Relaxed surfaces of La2SrAl2O7 (Cmcm)

Miller indices refer to the conventional cell with roughly a = 5.3 Å, b = 20.2 Å, c = 5.3 Å. A slab's termination, or an adsorbate's site, needn't be the most stable one. Unless it was free, the lattice is the bulk crystal's, which may come from another functional.

A (010) slab (8 Al, 8 La, 28 O and 4 Sr atoms), relaxed in r2SCAN:
48
Lattice="5.3361 0 0 0 5.3404 0 0 0 33.6219" pbc="T T F"
O 2.668 1.335 7.907
O 0 4.005 7.906
Sr 2.668 4.005 8.075
La 0 1.335 8.183
Al 2.668 1.335 9.844
Al 0 4.005 9.846
O 1.314 0.019 9.891
O 4.022 0.019 9.891
O 1.314 2.651 9.891
O 4.022 2.651 9.891
La 0 1.335 11.819
O 2.668 1.335 11.776
O 0 4.005 11.79
La 2.668 4.005 11.761
Al 2.668 1.335 13.684
O 1.355 2.679 13.68
O 3.981 2.679 13.68
Al 0 4.005 13.717
O 1.355 5.332 13.68
O 3.981 5.332 13.68
La 2.668 4.005 15.425
Sr 0 1.335 15.474
O 0 4.005 15.658
O 2.668 1.335 15.752
O 2.668 4.005 17.87
O 0 1.335 17.964
Sr 0 4.005 18.148
La 2.668 1.335 18.197
O 1.355 0.009 19.942
O 3.981 0.009 19.942
Al 0 1.335 19.905
O 1.355 2.661 19.942
O 3.981 2.661 19.942
Al 2.668 4.005 19.938
O 0 1.335 21.832
La 0 4.005 21.803
O 2.668 4.005 21.846
La 2.668 1.335 21.861
O 1.314 2.689 23.731
O 4.022 2.689 23.731
O 1.314 5.321 23.731
O 4.022 5.321 23.731
Al 0 1.335 23.776
Al 2.668 4.005 23.778
La 0 4.005 25.439
Sr 2.668 1.335 25.547
O 0 1.335 25.716
O 2.668 4.005 25.715
